Relaxed surfaces of PdNi3Cs2Te4 (C222)

Miller indices refer to the conventional cell with roughly a = 16.5 Å, b = 5.8 Å, c = 5.8 Å. A slab's termination, or an adsorbate's site, needn't be the most stable one. Unless it was free, the lattice is the bulk crystal's, which may come from another functional.

A (311) slab (6 Cs, 9 Ni, 3 Pd and 12 Te atoms, net moment 7.6 μB), relaxed in r2SCAN with the first 16 atoms held:
30
Lattice="8.1125 0 0 -2.0415 10.333 0 0 0 24.5762" pbc="T T F"
Te 6.102 5.619 7.452
Cs -0.029 8.98 7.539
Cs 4.099 8.824 7.591
Te 4.186 1.731 7.747
Te 2.007 5.732 7.669
Te -0.107 1.787 7.799
Pd 2.067 3.163 8.14
Ni 6.061 3.265 8.267
Ni -0.015 4.616 8.694
Ni 4.076 4.692 8.704
Ni 2.033 5.556 10.218
Pd 6.089 5.556 10.218
Te 2.032 8 10.836
Cs 2.069 0.968 11.012
Te 6.08 8.106 10.981
Cs 6.061 1.006 11.064
Te 0.106 4.394 11.284
Te 3.958 4.38 11.273
Ni 4.065 6.849 11.932
Ni -0.009 6.866 11.93
Ni 6.079 8.109 13.437
Pd 2.034 7.944 13.451
Ni 0.021 9.311 14.126
Ni 4.034 9.323 14.154
Te 0.022 0.312 14.416
Te 4.057 0.391 14.517
Cs 6.1 3.519 14.453
Te -0.155 6.814 14.48
Te 4.212 6.813 14.49
Cs 2.033 3.658 14.643

A (311) slab with OH added as an adsorbate (6 Cs, 1 H, 9 Ni, 1 O, 3 Pd and 12 Te atoms, net moment 5.4 μB), relaxed in r2SCAN with the first 16 atoms held:
32
Lattice="8.1125 0 0 -2.0415 10.333 0 0 0 24.5762" pbc="T T F"
Te 6.102 5.619 7.452
Cs -0.029 8.98 7.539
Cs 4.099 8.824 7.591
Te 4.186 1.731 7.747
Te 2.007 5.732 7.669
Te -0.107 1.787 7.799
Pd 2.067 3.163 8.14
Ni 6.061 3.265 8.267
Ni -0.015 4.616 8.694
Ni 4.076 4.692 8.704
Ni 2.033 5.556 10.218
Pd 6.089 5.556 10.218
Te 2.032 8 10.836
Cs 2.069 0.968 11.012
Te 6.08 8.106 10.981
Cs 6.061 1.006 11.064
Te 0.143 4.265 11.199
Te 3.949 4.407 11.268
Ni -0.006 6.75 11.316
Ni 4.038 6.83 11.86
Pd 2.454 8.634 13.329
Ni 6.282 8.626 13.535
Te 0.204 7.282 13.778
Te 4.439 7.187 14.337
Ni 0.287 9.706 14.285
Te 0.295 0.678 14.474
Cs 6.275 3.929 14.48
Ni 4.334 9.707 14.642
Te 4.317 0.707 14.681
Cs 2.174 4.121 14.938
O -0.041 5.764 15.702
H -0.232 6.375 16.421

A (311) slab (6 Cs, 9 Ni, 3 Pd and 12 Te atoms, net moment 7 μB), relaxed in r2SCAN with the first 16 atoms held:
30
Lattice="8.1125 0 0 -2.0415 10.333 0 0 0 24.5762" pbc="T T F"
Te 6.102 5.619 7.452
Cs -0.029 8.98 7.539
Cs 4.099 8.824 7.591
Te 4.186 1.731 7.747
Te 2.007 5.732 7.669
Te -0.107 1.787 7.799
Pd 2.067 3.163 8.14
Ni 6.061 3.265 8.267
Ni -0.015 4.616 8.694
Ni 4.076 4.692 8.704
Ni 2.033 5.556 10.218
Pd 6.089 5.556 10.218
Te 2.032 8 10.836
Cs 2.069 0.968 11.012
Te 6.08 8.106 10.981
Cs 6.061 1.006 11.064
Te 3.95 4.445 11.302
Te 0.114 4.459 11.309
Ni -0.015 6.934 11.964
Ni 4.074 6.912 11.965
Ni 6.08 8.235 13.45
Pd 2.039 8.026 13.453
Ni 0.042 9.394 14.14
Ni 4.016 9.406 14.189
Te 0.024 0.389 14.399
Cs 6.105 3.6 14.432
Te 4.057 0.492 14.548
Te -0.167 6.902 14.488
Te 4.229 6.898 14.495
Cs 2.033 3.746 14.675

A (311) slab with O2H added as an adsorbate (6 Cs, 1 H, 9 Ni, 2 O, 3 Pd and 12 Te atoms, net moment 6.8 μB), relaxed in r2SCAN with the first 17 atoms held:
33
Lattice="8.1125 0 0 -2.0415 10.333 0 0 0 24.5762" pbc="T T F"
Cs 2.032 3.566 7.519
Te 4.057 0.278 7.576
Cs 6.101 3.417 7.645
Te -0.151 6.69 7.643
Te 4.209 6.692 7.635
Te 0.022 0.202 7.662
Ni 4.037 9.215 7.944
Ni 0.018 9.203 7.972
Pd 2.033 7.833 8.645
Ni 6.081 7.996 8.653
Ni 0 6.75 10.218
Ni 4.056 6.75 10.218
Te 0.094 4.251 10.912
Te 3.971 4.256 10.906
Cs 6.061 1.006 11.012
Cs 2.069 0.968 11.064
Te 6.08 8.106 11.095
Te 2.011 7.922 11.264
Ni 2.034 5.525 11.907
Pd 6.079 5.55 11.941
Ni -0.008 4.842 13.392
Ni 4.067 4.768 13.435
Te 4.102 2.207 13.943
Ni 6.215 3.352 14.043
Pd 1.874 3.357 14.276
Cs 4.302 8.778 14.305
Te 2.014 5.954 14.412
Te -0.117 1.711 14.492
Te 6.131 5.701 14.706
O 4.34 0.273 15.052
Cs 0.035 9.362 16.157
H 5.555 1.072 16.302
O 4.893 0.363 16.41

A (311) slab (6 Cs, 9 Ni, 3 Pd and 12 Te atoms, net moment 7.6 μB), relaxed in r2SCAN with the first 17 atoms held:
30
Lattice="8.1125 0 0 -2.0415 10.333 0 0 0 24.5762" pbc="T T F"
Cs 2.032 3.566 7.519
Te 4.057 0.278 7.576
Cs 6.101 3.417 7.645
Te -0.151 6.69 7.643
Te 4.209 6.692 7.635
Te 0.022 0.202 7.662
Ni 4.037 9.215 7.944
Ni 0.018 9.203 7.972
Pd 2.033 7.833 8.645
Ni 6.081 7.996 8.653
Ni 0 6.75 10.218
Ni 4.056 6.75 10.218
Te 0.094 4.251 10.912
Te 3.971 4.256 10.906
Cs 6.061 1.006 11.012
Cs 2.069 0.968 11.064
Te 6.08 8.106 11.095
Te 2.023 7.904 11.289
Ni 2.03 5.494 11.949
Pd 6.092 5.527 11.951
Ni -0.017 4.578 13.408
Ni 4.078 4.648 13.401
Ni 6.064 3.22 13.837
Pd 2.064 3.122 13.944
Te -0.105 1.733 14.285
Te 4.183 1.679 14.331
Te 2.008 5.672 14.476
Cs 4.103 8.772 14.483
Cs -0.034 8.928 14.545
Te 6.101 5.557 14.691
